Relaxed structures from a DFT study of self-trapped holes (a peroxide at charge +2) in amorphous In-Ga-Zn oxide (In:Ga:Zn = 4:1:1)

They can include metastable forms and reference structures, such as a clean host or a free molecule. Learned potentials proposed many of the starting structures, and made any amorphous part.

A periodic cell (Ga12In48O102Zn12, charge +2), relaxed in r2SCAN:
174
Lattice="13.2307 0 0 0 13.2307 0 0 0 13.2307" pbc="T T T"
Ga 2.644 9.957 0.184
In 7.954 0.257 0.297
O 0.838 9.739 0.312
O 6.079 12.555 0.316
O 11.033 4.684 0.368
In 7.329 8.719 0.379
Ga 10.902 2.908 0.454
O 3.632 1.647 0.637
In 9.442 6.024 0.617
In 4.575 5.893 0.923
Ga 12.78 8.324 0.861
In 12.984 11.357 1.041
O 8.751 10.084 1.138
In 7.128 3.708 1.164
O 11.568 9.775 1.151
O 1.266 13.134 1.281
O 11.198 7.124 1.405
O 11.473 12.801 1.428
In 2.037 3.276 1.495
Zn 5.109 11.44 1.521
O 3.467 10.391 1.763
O 0.408 5.075 1.935
O 8.392 7.474 1.93
In 12.65 1.211 2.083
O 3.579 7.329 2.129
O 6.183 9.816 2.053
Ga 4.671 1.125 2.155
O 6.358 1.994 2.241
O 10.864 2.38 2.243
O 8.698 4.603 2.237
O 3.264 4.744 2.16
In 10.096 8.761 2.319
O 2.319 13.073 2.34
Zn 1.915 6.35 2.413
O 0.471 7.754 2.435
O 8.259 12.973 2.448
O 6.002 5.173 2.515
In 7.754 10.881 2.878
O 0.869 2.357 2.967
In 4.533 8.898 2.974
O 5.092 12.762 3.029
In 10.282 12.531 3.112
In 12.132 6.248 3.173
O 0.42 10.891 3.155
Zn 2.376 11.279 3.242
O 3.694 2.217 3.281
In 7.577 6.327 3.432
In 10.083 3.665 3.69
In 4.74 3.968 3.709
O 9.741 10.525 3.661
O 11.423 8.238 3.921
O 12.023 0.256 3.982
In 7.349 1.182 3.953
In 0.119 9.023 4.08
O 10.416 5.598 4.23
O 5.898 7.906 4.343
In 2.292 1.15 4.363
O 3.665 10.239 4.389
O 8.672 2.584 4.738
Zn 0.184 3.583 4.668
O 0.186 5.539 4.732
O 6.907 10.847 4.842
O 8.625 7.93 4.873
O 6.04 2.799 5.016
In 5.069 11.948 5.014
In 13.069 12.003 4.981
O 9.466 13.122 4.973
O 1.824 12.431 5.054
O 3.929 5.133 5.178
Zn 4.747 6.756 5.224
O 1.556 8.028 5.219
O 11.579 3.015 5.321
O 7.497 5.412 5.27
In 10.358 9.256 5.455
O 1.389 2.467 5.615
O 6.684 0.159 5.728
O 12.331 10.169 5.697
O 3.926 0.374 5.78
In 11.039 1.015 5.793
Ga 7.593 3.665 5.848
In 7.1 8.966 5.835
In 9.348 6.244 6.085
Ga 0.937 6.494 6.112
In 2.93 9.339 6.2
In 8.267 12.115 6.306
In 5.315 1.688 6.676
O 8.86 10.136 6.698
O 3.925 7.625 6.753
O 10.666 7.656 6.78
O 4.479 10.906 6.805
O 12.321 12.828 6.801
O 9.37 4.331 6.986
Zn 3.657 4.811 7.019
In 2.723 12.394 7.101
O 1.652 5.059 7.155
O 1.651 10.542 7.305
In 11.214 3.493 7.48
O 10.174 1.622 7.589
In 1.671 2.807 7.612
O 3.85 2.945 7.564
O 6.947 3.447 7.585
Zn 12.849 10.749 7.578
O 0.385 7.21 7.763
O 6.417 8.755 7.847
O 8.171 6.352 8.113
O 1.928 0.776 8.217
O 12.865 2.43 8.196
O 8.863 12.315 8.348
O 12.097 5.168 8.546
In 11.765 7.788 8.458
O 5.416 0.998 8.649
Ga 8.207 4.535 8.593
In 4.76 7.341 8.611
Zn 9.533 10.423 8.586
In 12.962 0.449 8.694
O 11.465 9.885 8.723
O 4.37 5.34 8.774
Ga 0.748 5.525 8.772
In 5.097 10.58 8.756
Zn 5.43 3.472 8.981
Ga 7.623 7.828 9.012
Ga 9.725 0.621 9.052
O 0.224 11.787 9.229
O 3.422 11.915 9.186
Zn 1.952 10.706 9.447
Zn 6.925 0.121 9.451
O 1.514 3.803 9.57
In 3.506 0.915 9.675
O 8.872 8.94 9.684
O 4.093 8.982 9.715
O 9.678 4.085 9.814
O 8.327 1.263 10.049
O 6.35 11.609 9.996
O 11.259 0.375 10.065
O 6.995 4.16 10.134
O 1.699 6.325 10.15
Ga 11.168 5.113 10.176
O 6.332 7.214 10.217
O 10.992 6.979 10.271
O 0.804 9.462 10.306
O 4.194 2.947 10.519
In 3.143 4.805 10.542
In 12.386 10.695 10.663
O 1.656 1.076 11.072
Ga 9.887 8.256 11.097
In 0.561 2.804 11.268
In 8.463 2.97 11.295
O 12.381 4.337 11.292
In 1.428 7.902 11.392
O 4.424 0.394 11.503
In 4.877 8.167 11.61
O 10.835 9.717 11.613
In 6.459 5.549 11.663
O 4.261 6.039 11.757
In 5.304 11.686 11.801
In 11.163 0.306 12.216
In 5.036 2.26 12.315
O 12.614 12.029 12.272
O 8.874 7.6 12.449
O 5.946 9.769 12.353
O 3.207 11.423 12.435
O 3.05 8.414 12.55
O 9.426 12.404 12.608
In 2.537 0.138 12.69
O 9.752 1.935 12.664
O 8.168 4.697 12.678
O 0.01 7.195 12.701
O 7.088 2.014 12.75
O 1.571 3.926 12.762
O 12.467 1.924 13.139
Zn 10.099 10.677 13.096
O 5.445 4.151 13.175
In 13.024 5.2 13.161
O 6.08 7.081 13.214

A periodic cell (Ga12In48O102Zn12, charge +2), relaxed in HSE06:
174
Lattice="13.2307 0 0 0 13.2307 0 0 0 13.2307" pbc="T T T"
Ga 2.66 9.969 0.174
In 7.949 0.251 0.313
O 11.025 4.686 0.337
O 6.124 12.503 0.303
Ga 10.91 2.91 0.443
In 7.334 8.707 0.368
O 0.86 9.762 0.35
O 3.707 1.605 0.643
In 9.438 6.014 0.618
In 4.604 5.882 0.942
Ga 12.805 8.335 0.872
In 12.977 11.362 1.037
O 11.581 9.764 1.143
O 8.757 10.059 1.127
In 7.13 3.701 1.165
O 1.271 13.133 1.283
O 11.214 7.11 1.408
Zn 5.113 11.451 1.531
O 11.479 12.78 1.472
In 1.915 3.399 1.558
O 3.478 10.384 1.761
O 0.411 5.108 1.926
O 8.401 7.461 1.933
O 6.194 9.818 2.047
In 12.63 1.201 2.084
O 3.616 7.341 2.113
Ga 4.686 1.144 2.182
O 10.879 2.408 2.236
O 8.695 4.599 2.229
O 3.267 4.758 2.17
O 6.382 1.993 2.264
In 10.106 8.752 2.29
O 2.274 13.074 2.343
Zn 1.934 6.405 2.407
O 6.005 5.157 2.528
O 0.471 7.766 2.455
O 8.263 12.958 2.461
In 7.762 10.867 2.867
O 0.841 2.349 2.974
In 4.55 8.912 2.968
O 5.088 12.765 3.035
In 10.279 12.51 3.131
In 12.133 6.26 3.185
O 0.42 10.884 3.171
Zn 2.374 11.277 3.228
O 3.707 2.217 3.313
In 7.582 6.316 3.426
O 9.731 10.51 3.644
In 10.071 3.658 3.685
In 4.741 3.967 3.723
O 11.414 8.243 3.907
O 12.01 0.249 3.993
In 7.354 1.175 3.965
In 0.098 9.034 4.091
O 10.438 5.572 4.227
O 5.897 7.912 4.335
In 2.283 1.164 4.356
O 3.663 10.236 4.386
O 8.667 2.581 4.729
Zn 0.163 3.585 4.722
O 0.171 5.549 4.747
O 6.903 10.837 4.831
O 8.621 7.912 4.881
O 6.04 2.794 5.034
In 5.072 11.943 5.013
In 13.073 12.007 4.973
O 9.47 13.111 4.983
O 1.81 12.466 5.06
O 3.962 5.145 5.176
O 7.533 5.392 5.249
Zn 4.729 6.791 5.236
O 11.567 2.993 5.332
O 1.512 8.053 5.254
In 10.344 9.24 5.439
O 1.421 2.488 5.619
O 6.686 0.147 5.72
O 12.3 10.188 5.677
O 3.928 0.357 5.783
In 11.035 1 5.796
In 7.107 8.962 5.816
Ga 7.596 3.657 5.852
In 9.357 6.226 6.077
Ga 0.911 6.504 6.132
In 2.912 9.363 6.194
In 8.266 12.107 6.299
In 5.291 1.681 6.661
O 8.862 10.136 6.675
O 10.665 7.645 6.759
O 3.907 7.664 6.752
O 4.467 10.913 6.805
O 12.324 12.824 6.793
O 9.39 4.327 6.991
Zn 3.64 4.803 7.005
In 2.714 12.412 7.097
O 1.642 5.068 7.162
O 1.639 10.57 7.291
In 11.217 3.475 7.474
O 10.192 1.609 7.591
In 1.676 2.795 7.622
O 3.844 2.947 7.552
O 6.969 3.453 7.588
Zn 12.82 10.76 7.566
O 0.341 7.19 7.784
O 6.429 8.72 7.813
O 8.19 6.337 8.11
O 1.93 0.776 8.242
O 12.876 2.415 8.165
O 8.868 12.31 8.327
In 11.726 7.777 8.45
O 5.403 1.041 8.646
Ga 8.218 4.53 8.596
O 12.097 5.126 8.554
In 4.78 7.352 8.583
Zn 9.524 10.408 8.574
In 12.935 0.449 8.678
O 4.387 5.36 8.739
O 11.463 9.865 8.717
Ga 0.735 5.511 8.78
In 5.06 10.59 8.753
Ga 9.707 0.617 9.046
Zn 5.448 3.432 8.977
Ga 7.623 7.807 8.995
O 0.179 11.794 9.235
O 3.406 11.924 9.173
Zn 1.911 10.746 9.433
Zn 6.894 0.14 9.459
O 1.53 3.799 9.577
In 3.504 0.91 9.697
O 8.872 8.912 9.667
O 4.127 8.97 9.7
O 9.669 4.085 9.832
O 8.316 1.262 10.046
O 6.316 11.617 9.972
O 11.246 0.395 10.054
O 6.997 4.152 10.143
Ga 11.169 5.092 10.177
O 1.694 6.314 10.151
O 6.338 7.198 10.205
O 10.987 6.962 10.261
O 0.816 9.492 10.349
O 4.199 2.958 10.532
In 3.185 4.827 10.476
In 12.37 10.677 10.664
O 1.699 1.101 11.131
Ga 9.879 8.24 11.09
In 0.604 2.823 11.294
In 8.455 2.968 11.299
O 12.399 4.333 11.29
In 1.442 7.899 11.371
O 4.469 0.395 11.488
In 4.889 8.152 11.598
O 10.808 9.713 11.59
In 6.456 5.54 11.66
O 4.274 6.033 11.734
In 5.33 11.672 11.803
In 11.15 0.321 12.191
In 5.045 2.264 12.321
O 5.968 9.746 12.326
O 12.532 11.997 12.278
O 8.885 7.588 12.456
O 3.056 8.447 12.505
O 3.247 11.448 12.463
O 9.763 1.956 12.641
O 9.431 12.431 12.635
In 2.596 0.159 12.729
O 8.155 4.696 12.684
O 0.048 7.215 12.713
O 7.094 2.009 12.772
O 1.514 3.937 12.817
O 12.451 1.899 13.15
In 12.994 5.234 13.15
Zn 10.1 10.688 13.081
O 5.454 4.152 13.184
O 6.08 7.073 13.21

A periodic cell (Ga12In48O102Zn12, charge +1, net moment 1 μB), relaxed in r2SCAN:
174
Lattice="13.2307 0 0 0 13.2307 0 0 0 13.2307" pbc="T T T"
Ga 2.665 9.974 0.201
In 7.951 0.27 0.285
O 11.007 4.679 0.3
O 0.86 9.737 0.31
O 6.073 12.567 0.338
Ga 10.894 2.901 0.445
In 7.335 8.74 0.381
In 9.432 6.019 0.608
O 3.561 1.714 0.657
In 4.569 5.934 0.921
Ga 12.8 8.336 0.855
In 13.009 11.39 0.992
O 8.77 10.097 1.123
O 1.09 13.105 1.131
In 7.102 3.709 1.154
O 11.601 9.787 1.154
O 11.198 7.121 1.388
O 11.421 12.797 1.381
In 2.06 3.281 1.505
Zn 5.141 11.511 1.606
O 3.512 10.433 1.766
O 0.376 5.077 1.936
O 8.4 7.481 1.923
In 12.721 1.157 1.999
O 3.245 4.802 2.143
O 3.582 7.374 2.134
O 6.206 9.847 2.069
Ga 4.537 1.108 2.225
O 6.242 2.055 2.216
O 10.948 2.392 2.226
O 8.696 4.584 2.211
In 10.113 8.772 2.293
Zn 1.914 6.358 2.407
O 0.478 7.75 2.428
O 8.288 13.002 2.433
O 6.007 5.218 2.503
O 2.939 13.119 2.613
In 7.779 10.913 2.882
O 0.882 2.342 2.958
In 4.551 8.927 2.981
In 10.3 12.548 3.099
O 5.43 12.858 3.148
In 12.124 6.238 3.167
O 0.482 10.898 3.161
Zn 2.407 11.345 3.246
O 3.679 2.325 3.332
In 7.601 6.329 3.429
O 9.757 10.514 3.645
In 10.07 3.621 3.668
In 4.782 4.006 3.708
O 12.056 0.255 3.945
In 7.207 1.145 3.9
O 11.436 8.231 3.906
In 0.135 9.029 4.062
O 10.398 5.568 4.204
In 2.329 1.158 4.401
O 5.901 7.925 4.355
O 3.689 10.267 4.403
Zn 0.18 3.555 4.618
O 8.635 2.514 4.667
O 0.174 5.524 4.732
O 8.622 7.905 4.872
O 6.946 10.848 4.864
O 6.026 2.779 5.02
In 13.065 11.998 4.968
O 9.544 13.043 4.997
In 5.109 11.947 5.068
O 1.801 12.448 5.117
O 3.942 5.153 5.179
O 7.507 5.363 5.242
Zn 4.739 6.783 5.228
O 1.559 8.023 5.216
O 11.567 3.005 5.304
In 10.364 9.242 5.438
O 1.359 2.455 5.623
O 12.335 10.158 5.686
O 6.713 0.166 5.803
O 3.946 0.366 5.813
In 11.067 0.999 5.777
Ga 7.609 3.61 5.821
In 7.116 8.966 5.84
In 9.345 6.213 6.067
Ga 0.934 6.483 6.103
In 2.928 9.347 6.198
In 8.299 12.113 6.321
In 5.331 1.689 6.71
O 8.879 10.113 6.699
O 3.915 7.634 6.764
O 10.666 7.626 6.753
O 4.483 10.9 6.833
O 12.326 12.815 6.804
O 9.358 4.297 6.964
Zn 3.663 4.811 7.016
In 2.71 12.396 7.118
O 1.656 5.059 7.154
O 1.656 10.528 7.326
In 11.211 3.477 7.458
O 10.159 1.611 7.559
In 1.666 2.808 7.613
O 3.842 2.95 7.554
O 6.943 3.412 7.564
Zn 12.853 10.739 7.565
O 0.378 7.199 7.753
O 6.416 8.743 7.845
O 8.166 6.325 8.096
O 1.918 0.779 8.235
O 12.856 2.423 8.179
In 11.748 7.747 8.441
O 8.895 12.288 8.361
O 12.08 5.165 8.526
Ga 8.188 4.505 8.576
In 4.748 7.335 8.618
Zn 9.541 10.401 8.584
In 12.957 0.444 8.697
O 5.388 1.062 8.718
O 11.469 9.849 8.704
O 4.364 5.334 8.778
Ga 0.741 5.518 8.771
In 5.091 10.586 8.783
Ga 9.717 0.622 9.032
Zn 5.407 3.427 9.005
Ga 7.62 7.803 8.993
O 0.203 11.772 9.225
O 3.412 11.921 9.201
Zn 6.887 0.153 9.504
Zn 1.941 10.715 9.464
O 1.497 3.803 9.569
In 3.46 0.908 9.736
O 8.865 8.917 9.668
O 4.095 8.981 9.724
O 9.661 4.068 9.805
O 8.322 1.273 10.032
O 6.318 11.64 10.025
O 11.251 0.429 10.051
O 6.976 4.151 10.118
O 1.695 6.334 10.142
Ga 11.153 5.094 10.163
O 6.332 7.207 10.21
O 10.963 6.956 10.256
O 0.812 9.447 10.308
In 3.125 4.808 10.548
O 4.16 2.955 10.553
In 12.359 10.636 10.631
O 1.635 1.064 11.086
Ga 9.862 8.227 11.092
In 0.541 2.793 11.283
In 8.438 2.969 11.298
O 12.401 4.365 11.262
In 1.456 7.903 11.406
O 4.381 0.405 11.562
In 4.891 8.182 11.613
O 10.819 9.669 11.614
In 6.44 5.546 11.653
O 4.25 6.062 11.741
In 5.264 11.701 11.84
In 11.12 0.303 12.192
O 12.475 11.956 12.224
O 5.96 9.786 12.345
In 4.986 2.27 12.363
O 8.844 7.58 12.44
O 3.174 11.427 12.415
O 9.374 12.395 12.544
O 3.071 8.424 12.569
O 9.697 1.924 12.702
O 7.051 2.017 12.732
O 8.145 4.697 12.664
O 0.024 7.197 12.702
In 2.459 0.139 12.773
O 1.55 3.934 12.767
O 12.428 1.933 13.048
Zn 10.13 10.706 13.077
O 5.425 4.183 13.168
In 13.011 5.202 13.156
O 6.079 7.101 13.208

A periodic cell (Ga12In48O102Zn12, charge +1, net moment 1 μB), relaxed in HSE06:
174
Lattice="13.2307 0 0 0 13.2307 0 0 0 13.2307" pbc="T T T"
Ga 2.672 9.981 0.191
In 7.93 0.274 0.306
O 10.999 4.676 0.271
O 0.872 9.756 0.329
O 6.076 12.554 0.346
Ga 10.899 2.899 0.436
In 7.338 8.727 0.371
In 9.434 6.011 0.603
O 3.593 1.71 0.673
Ga 12.825 8.343 0.871
In 4.598 5.924 0.952
In 13 11.402 0.965
In 7.105 3.707 1.149
O 11.617 9.778 1.15
O 8.776 10.072 1.109
O 1.075 13.09 1.117
O 11.206 7.109 1.392
O 11.418 12.782 1.411
In 2.071 3.279 1.54
Zn 5.138 11.509 1.623
O 3.515 10.412 1.768
O 8.409 7.466 1.923
In 12.725 1.137 1.983
O 0.36 5.098 1.969
O 3.252 4.801 2.15
O 3.606 7.368 2.137
O 6.212 9.847 2.067
Ga 4.59 1.136 2.226
O 6.298 2.037 2.223
O 10.984 2.416 2.219
O 8.7 4.575 2.201
In 10.124 8.766 2.263
Zn 1.919 6.367 2.402
O 0.483 7.763 2.449
O 8.282 12.98 2.446
O 6.02 5.197 2.52
O 2.983 13.104 2.621
In 7.789 10.891 2.871
O 0.9 2.304 2.951
In 4.562 8.93 2.978
In 10.298 12.527 3.107
In 12.124 6.246 3.178
O 0.486 10.888 3.184
Zn 2.4 11.319 3.234
O 5.401 12.861 3.154
O 3.709 2.324 3.339
In 7.633 6.3 3.42
O 9.748 10.5 3.629
In 10.077 3.611 3.658
In 4.79 4.012 3.732
In 7.231 1.137 3.916
O 11.426 8.233 3.893
O 12.043 0.242 3.95
In 0.114 9.033 4.072
O 10.408 5.545 4.199
In 2.342 1.18 4.406
O 5.895 7.939 4.353
O 3.692 10.266 4.406
Zn 0.18 3.565 4.646
O 8.641 2.518 4.657
O 0.149 5.541 4.764
O 8.62 7.884 4.878
O 6.941 10.843 4.854
O 6.037 2.771 5.031
In 13.073 12.001 4.956
O 9.539 13.043 4.993
In 5.114 11.943 5.073
O 1.79 12.496 5.116
O 3.978 5.17 5.181
O 7.539 5.345 5.228
Zn 4.723 6.824 5.247
O 11.573 2.983 5.301
O 1.513 8.053 5.261
In 10.353 9.225 5.422
O 1.424 2.51 5.62
O 12.304 10.178 5.665
O 6.717 0.156 5.794
O 3.952 0.36 5.815
In 11.066 0.985 5.768
Ga 7.622 3.602 5.827
In 7.124 8.96 5.818
In 9.354 6.196 6.064
Ga 0.904 6.499 6.132
In 2.909 9.374 6.195
In 8.301 12.104 6.306
In 5.32 1.686 6.702
O 10.662 7.617 6.739
O 8.881 10.114 6.672
O 3.89 7.675 6.767
O 4.47 10.918 6.842
O 12.332 12.814 6.792
O 9.382 4.292 6.971
Zn 3.644 4.812 7.004
In 2.7 12.421 7.113
O 1.648 5.077 7.171
O 1.641 10.565 7.309
In 11.225 3.463 7.439
O 3.848 2.958 7.546
Zn 12.816 10.763 7.549
O 10.183 1.601 7.55
In 1.675 2.806 7.623
O 6.97 3.405 7.567
O 0.328 7.182 7.783
O 6.433 8.696 7.805
O 12.872 2.409 8.136
O 8.189 6.303 8.097
O 1.919 0.787 8.252
O 8.895 12.288 8.335
In 11.708 7.747 8.439
O 12.079 5.117 8.54
Ga 8.207 4.495 8.584
In 4.772 7.361 8.591
Zn 9.523 10.389 8.57
In 12.932 0.449 8.68
O 5.368 1.073 8.708
O 4.386 5.366 8.741
O 11.459 9.84 8.696
Ga 0.724 5.507 8.787
In 5.043 10.62 8.793
Ga 9.699 0.625 9.016
Zn 5.425 3.411 8.995
Ga 7.621 7.779 8.975
O 0.154 11.784 9.232
O 3.379 11.935 9.195
Zn 1.888 10.745 9.445
Zn 6.861 0.172 9.514
O 1.51 3.802 9.579
O 8.864 8.89 9.649
O 4.132 8.982 9.712
In 3.453 0.906 9.757
O 9.655 4.069 9.836
O 11.233 0.453 10.035
O 8.313 1.279 10.021
O 6.278 11.656 10.024
O 6.977 4.149 10.125
O 1.694 6.331 10.141
Ga 11.161 5.075 10.174
O 10.957 6.942 10.244
O 6.34 7.202 10.202
O 0.806 9.467 10.341
In 3.167 4.839 10.472
O 4.165 2.972 10.552
In 12.333 10.617 10.624
O 1.665 1.091 11.129
Ga 9.849 8.208 11.084
In 0.57 2.812 11.319
In 8.426 2.967 11.304
O 12.432 4.381 11.271
In 1.45 7.898 11.396
O 4.399 0.416 11.563
In 4.899 8.174 11.604
O 10.789 9.658 11.593
In 6.434 5.544 11.651
O 4.268 6.057 11.712
In 5.275 11.7 11.858
In 11.086 0.32 12.164
O 12.361 11.919 12.222
O 5.967 9.774 12.338
In 4.981 2.285 12.356
O 8.845 7.563 12.441
O 3.202 11.453 12.449
O 3.07 8.452 12.523
O 9.354 12.425 12.565
O 9.684 1.943 12.7
O 7.039 2.014 12.737
O 8.126 4.697 12.67
O 0.067 7.194 12.733
In 2.471 0.15 12.807
O 1.499 3.908 12.85
O 12.4 1.907 13.029
Zn 10.132 10.725 13.055
O 5.424 4.184 13.184
In 13.001 5.21 13.189
O 6.071 7.098 13.207

A periodic cell (Ga12In48O102Zn12, charge +1, net moment 1 μB), relaxed in HSE06:
174
Lattice="13.2307 0 0 0 13.2307 0 0 0 13.2307" pbc="T T T"
O 5.434 4.154 0.033
O 6.054 7.074 0.005
Ga 2.601 9.967 0.127
In 8.05 0.288 0.309
O 10.966 4.633 0.29
O 0.814 9.7 0.346
O 6.364 12.335 0.305
O 3.172 2.066 0.412
In 7.281 8.73 0.387
Ga 10.94 2.854 0.494
In 9.407 5.989 0.641
Ga 12.756 8.313 0.875
In 12.883 11.335 0.921
In 4.59 5.9 1.006
O 11.512 9.727 1.1
O 8.717 10.056 1.121
In 7.146 3.693 1.191
O 1.079 12.902 1.213
O 3.848 0.07 1.318
O 11.165 7.073 1.419
O 11.411 12.794 1.414
In 1.867 3.474 1.492
Zn 5.106 11.623 1.574
O 3.414 10.547 1.684
O 0.357 5.093 1.889
O 8.353 7.449 1.94
O 6.143 9.888 2.045
In 12.77 1.054 2.104
O 8.724 4.565 2.233
O 3.216 4.813 2.233
O 3.605 7.396 2.151
O 6.527 1.97 2.281
O 11.048 2.395 2.277
In 10.053 8.743 2.285
Ga 4.924 1.057 2.393
Zn 1.913 6.415 2.444
O 0.435 7.729 2.447
O 8.392 12.96 2.448
O 6.009 5.165 2.556
Zn 2.14 11.753 2.591
In 7.71 10.949 2.86
O 0.909 2.357 2.974
In 4.513 9.001 2.952
O 0.369 10.841 3.108
In 12.111 6.244 3.19
In 10.364 12.411 3.156
O 3.849 2.22 3.297
O 5.631 12.784 3.293
In 7.518 6.381 3.484
O 9.673 10.461 3.643
In 10.076 3.593 3.677
In 4.784 4 3.777
O 11.391 8.22 3.889
O 12.084 0.117 4.002
In 7.43 1.015 4.03
In 0.072 9.048 4.061
O 1.919 12.719 4.221
O 10.483 5.489 4.272
O 5.904 7.89 4.325
O 3.838 10.251 4.428
In 2.402 1.396 4.467
O 8.662 2.532 4.728
Zn 0.138 3.593 4.672
O 0.206 5.562 4.729
O 8.614 7.855 4.894
O 6.949 10.823 4.91
In 0.154 11.962 4.976
O 9.481 13.062 4.998
O 6.019 2.736 5.068
In 5.074 11.893 5.124
O 3.983 5.179 5.211
O 7.552 5.327 5.243
Zn 4.647 6.878 5.247
O 1.49 8.074 5.247
O 11.599 2.917 5.326
In 10.356 9.228 5.433
O 12.26 10.218 5.642
O 1.45 2.641 5.681
In 11.136 0.891 5.776
Ga 7.582 3.593 5.845
In 7.12 8.935 5.825
O 6.707 0.126 5.907
O 3.864 0.308 5.906
In 9.366 6.161 6.072
Ga 0.912 6.521 6.133
In 2.889 9.441 6.097
In 8.298 12.056 6.348
O 1.514 10.948 6.596
In 5.318 1.644 6.746
O 10.651 7.607 6.74
O 8.881 10.073 6.71
O 3.827 7.731 6.771
O 12.53 12.843 6.768
O 4.409 10.905 6.949
O 9.401 4.271 7.015
Zn 3.635 4.81 7.027
O 1.649 5.11 7.191
In 2.791 12.4 7.348
In 11.234 3.407 7.44
Zn 12.858 10.818 7.518
O 10.244 1.52 7.554
O 3.865 2.96 7.569
O 6.96 3.4 7.596
In 1.686 2.827 7.695
O 0.319 7.21 7.783
O 6.402 8.678 7.823
O 8.172 6.281 8.109
O 12.89 2.391 8.194
O 1.975 0.821 8.324
In 11.688 7.752 8.432
O 8.926 12.253 8.366
O 12.079 5.107 8.521
Ga 8.206 4.475 8.601
In 4.721 7.35 8.589
Zn 9.528 10.356 8.6
In 13.005 0.425 8.726
O 11.499 9.864 8.674
O 5.366 1.047 8.757
O 4.334 5.364 8.787
Ga 0.71 5.531 8.787
In 5.075 10.545 8.859
Ga 9.741 0.583 9.042
Zn 5.405 3.46 9.011
Ga 7.592 7.744 8.993
O 0.324 11.751 9.218
O 3.433 11.939 9.325
Zn 6.892 0.162 9.52
O 1.5 3.812 9.606
O 8.855 8.849 9.649
O 4.114 8.943 9.756
In 3.491 0.96 9.853
O 9.632 4.048 9.856
O 11.283 0.381 10.045
O 8.355 1.259 10.036
O 6.313 11.638 10.033
Ga 11.139 5.058 10.141
O 6.965 4.129 10.156
O 1.664 6.343 10.155
O 10.954 6.93 10.237
O 6.31 7.168 10.219
Zn 2.03 11.046 10.276
O 0.861 9.55 10.465
O 4.163 2.969 10.588
In 3.106 4.827 10.562
In 12.325 10.633 10.572
O 1.642 1.05 11.144
Ga 9.842 8.186 11.094
In 0.558 2.794 11.331
In 8.429 2.945 11.334
O 12.362 4.319 11.253
In 1.389 7.888 11.418
O 10.761 9.68 11.534
In 4.848 8.113 11.627
O 4.408 0.392 11.676
In 6.428 5.521 11.68
O 4.26 6.004 11.776
In 5.325 11.701 11.872
In 11.154 0.295 12.191
O 2.985 11.36 12.162
O 12.483 11.939 12.162
O 5.878 9.737 12.333
In 4.965 2.294 12.408
O 8.845 7.567 12.468
O 9.427 12.404 12.522
O 3.021 8.39 12.563
O 1.486 4.075 12.719
O 8.12 4.681 12.691
O 13.16 7.214 12.68
O 9.701 1.906 12.756
O 7.033 1.992 12.754
In 2.442 0.127 12.873
Zn 10.022 10.656 13.018
O 12.459 1.896 13.068
In 12.912 5.238 13.116
